Relaxed structures: P4/nmm LaOCl(001) on Pbam PbZrO3(001)

4 cells of LaOCl(001) on 1 of PbZrO3(001), with [110] along [100]; the film is strained by +1.8% and +1.4% in the plane and −1.6% along its normal. The learned potential PET-MAD placed the film on the substrate, for up to three pairs of terminations. DFT then relaxed up to 6 Å on each side of the interface, with the rest of the substrate held and the rest of the film rigid, and the same atoms of each slab alone.

The interface (24 Cl, 24 La, 96 O, 24 Pb and 24 Zr atoms), relaxed in r2SCAN+rVV10:
192
Lattice="5.8805 0 0 0 11.8044 0 0 0 57.6" pbc="T T F"
Pb 0.816 1.592 6.778
Pb 3.758 4.315 6.777
Pb 1.85 7.668 7.12
O 4.185 7.847 7.082
O 1.24 9.854 7.081
Pb 4.792 10.034 7.114
O 4.606 2.264 7.244
O 1.671 3.641 7.244
O 0.28 0.316 8.671
O 3.228 5.578 8.676
O 0.258 6.092 8.913
O 3.192 11.617 8.909
Zr 4.489 7.271 9.047
Zr 1.544 10.436 9.046
Zr 4.364 1.495 9.181
Zr 1.427 4.406 9.181
O 2.529 8.52 9.187
O 5.467 9.186 9.186
O 2.973 2.888 9.688
O 0.034 3.013 9.686
O 4.12 7.146 11.111
O 1.182 10.557 11.11
O 4.71 1.018 11.19
Pb 1.242 1.542 11.168
Pb 4.179 4.365 11.169
O 1.774 4.884 11.191
Pb 1.685 7.46 11.179
Pb 4.629 10.252 11.181
O 0.182 2.816 12.953
O 3.122 3.086 12.953
O 2.759 8.718 12.953
O 5.699 8.989 12.953
Zr 4.36 1.469 13.218
Zr 1.42 4.433 13.218
Zr 4.46 7.371 13.218
Zr 1.52 10.335 13.218
O 2.94 0 13.398
O 0 5.902 13.398
O 0 0 13.605
O 2.94 5.902 13.605
Pb 1.189 1.45 15.263
O 4.562 1.858 15.263
O 1.622 4.045 15.263
Pb 4.129 4.452 15.263
Pb 1.752 7.352 15.263
O 4.259 7.76 15.263
O 1.319 9.947 15.263
Pb 4.692 10.354 15.263
O 0 0 16.921
O 2.94 5.902 16.921
O 2.94 0 17.128
O 0 5.902 17.128
Zr 4.36 1.469 17.308
Zr 1.42 4.433 17.308
Zr 4.46 7.371 17.308
Zr 1.52 10.335 17.308
O 0.182 2.816 17.573
O 3.122 3.086 17.573
O 2.759 8.718 17.573
O 5.699 8.989 17.573
O 4.705 1.11 19.36
Pb 1.231 1.52 19.36
Pb 4.172 4.382 19.36
O 1.764 4.792 19.36
O 4.116 7.013 19.36
Pb 1.709 7.422 19.36
Pb 4.649 10.284 19.36
O 1.176 10.694 19.36
O 0.182 2.816 21.145
O 3.122 3.086 21.145
O 2.759 8.718 21.145
O 5.699 8.989 21.145
Zr 4.36 1.469 21.411
Zr 1.42 4.433 21.411
Zr 4.46 7.371 21.411
Zr 1.52 10.335 21.411
O 2.94 0 21.591
O 0 5.902 21.591
O 0 0 21.798
O 2.94 5.902 21.798
Pb 1.189 1.45 23.456
O 4.562 1.858 23.456
O 1.622 4.045 23.456
Pb 4.129 4.452 23.456
Pb 1.752 7.352 23.456
O 4.259 7.76 23.456
O 1.319 9.947 23.456
Pb 4.692 10.354 23.456
O 0 0 25.114
O 2.94 5.902 25.114
O 2.938 0.003 25.275
O 5.878 5.901 25.275
Zr 4.365 1.456 25.49
Zr 1.422 4.447 25.489
Zr 4.454 7.364 25.494
Zr 1.515 10.345 25.494
O 0.159 2.842 25.807
O 3.097 3.059 25.81
O 2.792 8.752 25.82
O 5.733 8.954 25.822
O 4.632 1.125 27.554
Pb 1.322 1.647 27.649
Pb 4.254 4.26 27.646
O 1.692 4.777 27.554
O 4.2 7.002 27.552
O 1.261 10.703 27.552
Pb 1.608 7.554 27.672
Pb 4.554 10.159 27.68
O 0.115 2.897 29.34
O 3.05 2.999 29.331
O 2.858 8.828 29.311
O 5.8 8.874 29.306
Zr 4.422 1.38 29.508
Zr 1.479 4.527 29.509
Zr 4.4 7.264 29.505
Zr 1.462 10.443 29.506
O 2.923 0.022 29.779
O 5.868 5.885 29.783
O 2.922 5.922 29.957
O 5.856 11.776 29.954
Cl 4.404 1.616 32.268
Cl 1.464 4.29 32.269
Cl 4.468 7.521 32.263
Cl 1.529 10.192 32.264
La 1.489 1.476 33.483
La 4.429 4.435 33.481
La 1.506 7.378 33.481
La 4.447 10.338 33.48
O 0.028 0.003 34.652
O 2.968 0.003 34.655
O 0.018 2.952 34.696
O 2.958 2.957 34.696
O 0.027 5.906 34.654
O 2.968 5.906 34.652
O 0.036 8.858 34.694
O 2.976 8.855 34.694
La 4.432 1.483 35.855
La 1.492 4.427 35.855
La 4.443 7.386 35.854
La 1.504 10.329 35.854
Cl 1.497 1.479 37.172
Cl 4.437 4.43 37.172
Cl 1.497 7.381 37.172
Cl 4.437 10.332 37.172
Cl 4.438 1.481 38.956
Cl 1.498 4.432 38.956
Cl 4.438 7.383 38.956
Cl 1.498 10.334 38.956
La 1.496 1.482 40.272
La 4.436 4.433 40.272
La 1.496 7.384 40.272
La 4.436 10.335 40.272
O 0.024 0.006 41.452
O 2.965 0.005 41.453
O 0.025 2.957 41.453
O 2.964 2.957 41.452
O 0.024 5.908 41.452
O 2.965 5.908 41.453
O 0.025 8.859 41.453
O 2.964 8.859 41.452
La 4.436 1.483 42.633
La 1.496 4.434 42.633
La 4.436 7.385 42.633
La 1.496 10.336 42.633
Cl 1.497 1.479 43.95
Cl 4.437 4.43 43.95
Cl 1.497 7.381 43.95
Cl 4.437 10.332 43.95
Cl 4.438 1.481 45.733
Cl 1.498 4.432 45.733
Cl 4.438 7.383 45.733
Cl 1.498 10.334 45.733
La 1.498 1.483 47.072
La 4.438 4.434 47.072
La 1.498 7.385 47.072
La 4.438 10.336 47.072
O 0.029 0.007 48.245
O 2.97 0.005 48.247
O 0.03 2.956 48.247
O 2.97 2.958 48.245
O 0.029 5.909 48.245
O 2.97 5.907 48.247
O 0.03 8.858 48.247
O 2.97 8.86 48.245
La 4.44 1.485 49.426
La 1.5 4.436 49.426
La 4.44 7.387 49.426
La 1.5 10.338 49.426
Cl 1.497 1.476 50.819
Cl 4.438 4.427 50.819
Cl 1.497 7.378 50.819
Cl 4.438 10.329 50.819

The strained slab of P4/nmm LaOCl(001) alone (24 Cl, 24 La and 24 O atoms), relaxed in r2SCAN+rVV10:
72
Lattice="5.8805 0 0 0 11.8044 0 0 0 32" pbc="T T F"
Cl 4.439 1.477 6.659
Cl 1.5 4.427 6.659
Cl 4.44 7.379 6.659
Cl 1.499 10.329 6.659
La 1.5 1.481 8.038
La 4.439 4.432 8.038
La 1.499 7.384 8.038
La 4.44 10.334 8.038
O 0.029 0.004 9.22
O 2.97 0.004 9.22
O 0.029 2.955 9.219
O 2.969 2.955 9.219
O 0.029 5.906 9.22
O 2.97 5.906 9.219
O 0.029 8.857 9.22
O 2.969 8.857 9.22
La 4.44 1.48 10.4
La 1.499 4.431 10.4
La 4.439 7.382 10.4
La 1.5 10.334 10.4
Cl 1.499 1.478 11.721
Cl 4.439 4.429 11.721
Cl 1.499 7.38 11.721
Cl 4.439 10.332 11.721
Cl 4.44 1.48 13.504
Cl 1.5 4.432 13.504
Cl 4.44 7.383 13.504
Cl 1.5 10.334 13.504
La 1.497 1.481 14.82
La 4.437 4.432 14.82
La 1.497 7.383 14.82
La 4.437 10.334 14.82
O 0.026 0.005 16.001
O 2.967 0.005 16.001
O 0.026 2.956 16.001
O 2.966 2.956 16.001
O 0.026 5.907 16.001
O 2.967 5.907 16.001
O 0.026 8.858 16.001
O 2.966 8.858 16.001
La 4.438 1.482 17.181
La 1.498 4.433 17.181
La 4.438 7.384 17.181
La 1.498 10.335 17.181
Cl 1.499 1.478 18.498
Cl 4.439 4.429 18.498
Cl 1.499 7.38 18.498
Cl 4.439 10.332 18.498
Cl 4.44 1.48 20.281
Cl 1.5 4.432 20.281
Cl 4.44 7.383 20.281
Cl 1.5 10.334 20.281
La 1.5 1.482 21.621
La 4.44 4.433 21.621
La 1.5 7.384 21.621
La 4.44 10.335 21.621
O 0.031 0.006 22.793
O 2.972 0.004 22.796
O 0.032 2.956 22.796
O 2.971 2.958 22.793
O 0.031 5.909 22.793
O 2.972 5.907 22.796
O 0.032 8.858 22.796
O 2.971 8.86 22.793
La 4.442 1.484 23.974
La 1.502 4.436 23.974
La 4.442 7.387 23.974
La 1.502 10.338 23.974
Cl 1.499 1.475 25.368
Cl 4.439 4.427 25.368
Cl 1.499 7.378 25.368
Cl 4.439 10.329 25.368

The interface (24 Cl, 24 La, 96 O, 24 Pb and 24 Zr atoms), relaxed in r2SCAN+rVV10:
192
Lattice="5.8805 0 0 0 11.8044 0 0 0 57.6" pbc="T T F"
Pb 1.123 1.361 6.884
Pb 4.069 4.543 6.892
Pb 1.805 7.257 6.9
Pb 4.75 10.448 6.899
O 4.814 0.945 7.023
O 1.878 4.953 7.024
O 3.997 6.843 7.025
O 1.06 10.867 7.024
O 0.334 2.697 8.704
O 3.272 3.201 8.703
O 2.614 8.608 8.704
O 5.556 9.095 8.699
Zr 4.384 1.483 8.989
Zr 1.443 4.419 8.99
Zr 4.435 7.383 8.989
Zr 1.496 10.324 8.989
O 5.875 5.896 9.057
O 2.944 11.802 9.06
O 2.935 5.903 9.528
O 5.878 11.8 9.529
Pb 1.174 1.439 11.064
O 4.551 1.85 11.052
O 1.608 4.05 11.052
Pb 4.113 4.468 11.065
Pb 1.763 7.347 11.066
O 4.275 7.749 11.052
O 1.337 9.956 11.052
Pb 4.701 10.369 11.066
O 0 0 12.716
O 2.94 5.902 12.716
O 2.94 0 12.923
O 0 5.902 12.923
Zr 4.36 1.469 13.104
Zr 1.42 4.433 13.104
Zr 4.46 7.371 13.104
Zr 1.52 10.335 13.104
O 0.182 2.816 13.369
O 3.122 3.086 13.369
O 2.759 8.718 13.369
O 5.699 8.989 13.369
O 4.705 1.11 15.155
Pb 1.231 1.52 15.155
Pb 4.172 4.382 15.155
O 1.764 4.792 15.155
O 4.116 7.013 15.155
Pb 1.709 7.422 15.155
Pb 4.649 10.284 15.155
O 1.176 10.694 15.155
O 0.182 2.816 16.941
O 3.122 3.086 16.941
O 2.759 8.718 16.941
O 5.699 8.989 16.941
Zr 4.36 1.469 17.206
Zr 1.42 4.433 17.206
Zr 4.46 7.371 17.206
Zr 1.52 10.335 17.206
O 2.94 0 17.387
O 0 5.902 17.387
O 0 0 17.594
O 2.94 5.902 17.594
Pb 1.189 1.45 19.251
O 4.562 1.858 19.251
O 1.622 4.045 19.251
Pb 4.129 4.452 19.251
Pb 1.752 7.352 19.251
O 4.259 7.76 19.251
O 1.319 9.947 19.251
Pb 4.692 10.354 19.251
O 0 0 20.909
O 2.94 5.902 20.909
O 2.94 0 21.116
O 0 5.902 21.116
Zr 4.36 1.469 21.297
Zr 1.42 4.433 21.297
Zr 4.46 7.371 21.297
Zr 1.52 10.335 21.297
O 0.182 2.816 21.562
O 3.122 3.086 21.562
O 2.759 8.718 21.562
O 5.699 8.989 21.562
O 4.705 1.11 23.348
Pb 1.231 1.52 23.348
Pb 4.172 4.382 23.348
O 1.764 4.792 23.348
O 4.116 7.013 23.348
Pb 1.709 7.422 23.348
Pb 4.649 10.284 23.348
O 1.176 10.694 23.348
O 0.165 2.825 25.115
O 3.104 3.072 25.098
O 2.797 8.747 25.094
O 5.733 8.962 25.081
Zr 4.363 1.478 25.383
Zr 1.427 4.425 25.384
Zr 4.451 7.389 25.384
Zr 1.508 10.311 25.383
O 2.92 0.012 25.591
O 5.87 5.888 25.582
O 2.947 5.897 25.847
O 5.871 11.8 25.853
O 4.433 1.836 27.447
O 1.547 4.058 27.447
O 4.414 7.723 27.447
O 1.41 9.973 27.445
Pb 1.279 1.309 27.519
Pb 4.212 4.588 27.503
Pb 1.645 7.22 27.634
Pb 4.595 10.483 27.585
O 0.008 0.01 29.123
O 2.978 5.877 29.131
O 0.059 5.936 29.336
O 2.958 11.778 29.333
Zr 4.343 1.582 29.403
Zr 1.417 4.306 29.405
Zr 4.484 7.468 29.401
Zr 1.528 10.233 29.399
O 0.05 2.874 29.75
O 2.828 8.707 29.697
O 2.989 3.017 29.799
O 5.774 8.985 29.754
Cl 4.451 1.331 32.166
Cl 1.491 4.554 32.168
Cl 4.421 7.253 32.163
Cl 1.502 10.437 32.163
La 1.5 1.472 33.376
La 4.436 4.417 33.377
La 1.496 7.375 33.383
La 4.44 10.319 33.384
O 0.028 2.943 34.551
O 2.968 2.943 34.55
O 0.024 5.895 34.592
O 2.966 5.894 34.592
O 0.026 8.846 34.557
O 2.966 8.846 34.557
O 0.031 11.797 34.592
O 2.969 11.797 34.591
La 4.44 1.466 35.751
La 1.496 4.422 35.751
La 4.436 7.367 35.755
La 1.499 10.326 35.755
Cl 1.497 1.468 37.07
Cl 4.437 4.419 37.07
Cl 1.497 7.37 37.07
Cl 4.437 10.321 37.07
Cl 4.438 1.47 38.854
Cl 1.498 4.421 38.854
Cl 4.438 7.372 38.854
Cl 1.498 10.323 38.854
La 1.495 1.471 40.17
La 4.436 4.422 40.17
La 1.495 7.373 40.17
La 4.436 10.324 40.17
O 0.025 2.946 41.351
O 2.964 2.946 41.35
O 0.024 5.897 41.35
O 2.965 5.897 41.351
O 0.025 8.848 41.351
O 2.964 8.848 41.35
O 0.024 11.799 41.35
O 2.965 11.799 41.351
La 4.436 1.472 42.531
La 1.496 4.423 42.531
La 4.436 7.374 42.531
La 1.496 10.325 42.531
Cl 1.497 1.468 43.848
Cl 4.437 4.419 43.848
Cl 1.497 7.37 43.848
Cl 4.437 10.321 43.848
Cl 4.438 1.47 45.631
Cl 1.498 4.421 45.631
Cl 4.438 7.372 45.631
Cl 1.498 10.323 45.631
La 1.498 1.472 46.97
La 4.438 4.423 46.97
La 1.498 7.374 46.97
La 4.438 10.325 46.97
O 0.03 2.945 48.145
O 2.97 2.947 48.142
O 0.029 5.898 48.142
O 2.97 5.896 48.145
O 0.03 8.848 48.145
O 2.97 8.849 48.142
O 0.029 11.8 48.142
O 2.97 11.799 48.145
La 4.44 1.474 49.324
La 1.5 4.425 49.324
La 4.44 7.376 49.324
La 1.5 10.328 49.324
Cl 1.497 1.465 50.717
Cl 4.438 4.416 50.717
Cl 1.497 7.367 50.717
Cl 4.438 10.319 50.717

The interface (24 Cl, 24 La, 96 O, 24 Pb and 24 Zr atoms), relaxed in r2SCAN+rVV10:
192
Lattice="5.8805 0 0 0 11.8044 0 0 0 57.6" pbc="T T F"
O 5.832 8.959 6.544
O 0.055 2.835 6.556
O 2.994 3.064 6.557
O 2.888 8.742 6.554
O 2.938 0.002 6.83
O 5.872 5.895 6.836
Zr 4.312 1.585 6.857
Zr 1.372 4.317 6.859
Zr 4.505 7.492 6.857
Zr 1.564 10.216 6.86
O 2.937 5.903 7.14
O 0.001 11.802 7.14
Pb 1.255 1.322 8.656
Pb 4.201 4.589 8.652
Pb 1.68 7.224 8.664
Pb 4.617 10.495 8.671
O 4.401 1.775 8.797
O 1.453 4.12 8.798
O 4.426 7.681 8.798
O 1.484 10.019 8.799
O 0.002 0 10.395
O 2.937 5.905 10.392
O 5.878 5.901 10.733
O 2.945 11.802 10.731
Zr 4.368 1.481 10.874
Zr 1.427 4.426 10.873
Zr 4.452 7.381 10.873
Zr 1.513 10.328 10.873
O 0.182 2.816 11.13
O 3.122 3.086 11.13
O 2.759 8.718 11.13
O 5.699 8.989 11.13
O 4.705 1.11 12.916
Pb 1.231 1.52 12.916
Pb 4.172 4.382 12.916
O 1.764 4.792 12.916
O 4.116 7.013 12.916
Pb 1.709 7.422 12.916
Pb 4.649 10.284 12.916
O 1.176 10.694 12.916
O 0.182 2.816 14.702
O 3.122 3.086 14.702
O 2.759 8.718 14.702
O 5.699 8.989 14.702
Zr 4.36 1.469 14.967
Zr 1.42 4.433 14.967
Zr 4.46 7.371 14.967
Zr 1.52 10.335 14.967
O 2.94 0 15.148
O 0 5.902 15.148
O 0 0 15.355
O 2.94 5.902 15.355
Pb 1.189 1.45 17.013
O 4.562 1.858 17.013
O 1.622 4.045 17.013
Pb 4.129 4.452 17.013
Pb 1.752 7.352 17.013
O 4.259 7.76 17.013
O 1.319 9.947 17.013
Pb 4.692 10.354 17.013
O 0 0 18.671
O 2.94 5.902 18.671
O 2.94 0 18.878
O 0 5.902 18.878
Zr 4.36 1.469 19.058
Zr 1.42 4.433 19.058
Zr 4.46 7.371 19.058
Zr 1.52 10.335 19.058
O 0.182 2.816 19.323
O 3.122 3.086 19.323
O 2.759 8.718 19.323
O 5.699 8.989 19.323
O 4.705 1.11 21.109
Pb 1.231 1.52 21.109
Pb 4.172 4.382 21.109
O 1.764 4.792 21.109
O 4.116 7.013 21.109
Pb 1.709 7.422 21.109
Pb 4.649 10.284 21.109
O 1.176 10.694 21.109
O 0.182 2.816 22.895
O 3.122 3.086 22.895
O 2.759 8.718 22.895
O 5.699 8.989 22.895
Zr 4.36 1.469 23.16
Zr 1.42 4.433 23.16
Zr 4.46 7.371 23.16
Zr 1.52 10.335 23.16
O 2.94 0 23.341
O 0 5.902 23.341
O 0 0 23.548
O 2.94 5.902 23.548
Pb 1.156 1.454 25.19
O 4.566 1.831 25.209
O 1.626 4.071 25.209
Pb 4.096 4.448 25.19
Pb 1.786 7.358 25.198
O 4.255 7.738 25.209
O 1.314 9.968 25.209
Pb 4.726 10.349 25.198
O 0.012 0.007 26.818
O 2.953 5.893 26.818
Zr 4.387 1.501 27.284
Zr 1.446 4.4 27.284
O 0.009 5.911 27.281
Zr 4.437 7.405 27.285
Zr 1.498 10.301 27.284
O 2.953 11.792 27.281
O 0.279 2.738 27.475
O 3.22 3.164 27.475
O 2.646 8.622 27.469
O 5.586 9.084 27.469
Pb 1.222 1.289 29.219
Pb 4.163 4.612 29.216
Pb 1.722 7.192 29.232
Pb 4.66 10.512 29.229
O 4.849 1.022 29.267
O 1.908 4.879 29.265
O 3.977 6.929 29.264
O 1.035 10.778 29.262
Cl 1.593 1.394 32.461
Cl 4.534 4.347 32.459
Cl 1.619 7.301 32.467
Cl 4.56 10.246 32.465
La 4.545 1.398 33.768
La 1.604 4.351 33.769
La 4.543 7.3 33.77
La 1.602 10.253 33.771
O 0.134 5.824 34.95
O 3.074 11.727 34.95
O 0.133 2.874 34.951
O 3.073 2.873 34.95
O 3.074 5.824 34.954
O 0.135 8.775 34.953
O 3.075 8.777 34.953
O 0.134 11.727 34.955
La 1.604 1.399 36.129
La 4.544 4.349 36.129
La 1.604 7.301 36.13
La 4.544 10.252 36.13
Cl 4.544 1.398 37.445
Cl 1.604 4.349 37.445
Cl 4.544 7.3 37.445
Cl 1.604 10.251 37.445
Cl 1.605 1.4 39.229
Cl 4.545 4.351 39.229
Cl 1.605 7.302 39.229
Cl 4.545 10.253 39.229
La 4.543 1.401 40.545
La 1.602 4.352 40.545
La 4.543 7.303 40.545
La 1.602 10.254 40.545
O 0.131 2.876 41.725
O 3.072 2.876 41.726
O 0.132 5.827 41.726
O 3.071 5.827 41.725
O 0.131 8.778 41.725
O 3.072 8.778 41.726
O 0.132 11.729 41.726
O 3.071 11.729 41.725
La 1.603 1.402 42.906
La 4.543 4.353 42.906
La 1.603 7.304 42.906
La 4.543 10.255 42.906
Cl 4.544 1.398 44.222
Cl 1.604 4.349 44.222
Cl 4.544 7.3 44.222
Cl 1.604 10.251 44.222
Cl 1.605 1.4 46.006
Cl 4.545 4.351 46.006
Cl 1.605 7.302 46.006
Cl 4.545 10.253 46.006
La 4.545 1.402 47.345
La 1.605 4.353 47.345
La 4.545 7.304 47.345
La 1.605 10.255 47.345
O 0.136 2.877 48.517
O 3.077 2.875 48.52
O 0.137 5.826 48.52
O 3.077 5.828 48.517
O 0.136 8.779 48.517
O 3.077 8.777 48.52
O 0.137 11.729 48.52
O 3.077 11.73 48.517
La 1.607 1.404 49.699
La 4.547 4.355 49.699
La 1.607 7.306 49.699
La 4.547 10.258 49.699
Cl 4.545 1.395 51.092
Cl 1.604 4.346 51.092
Cl 4.545 7.297 51.092
Cl 1.604 10.248 51.092
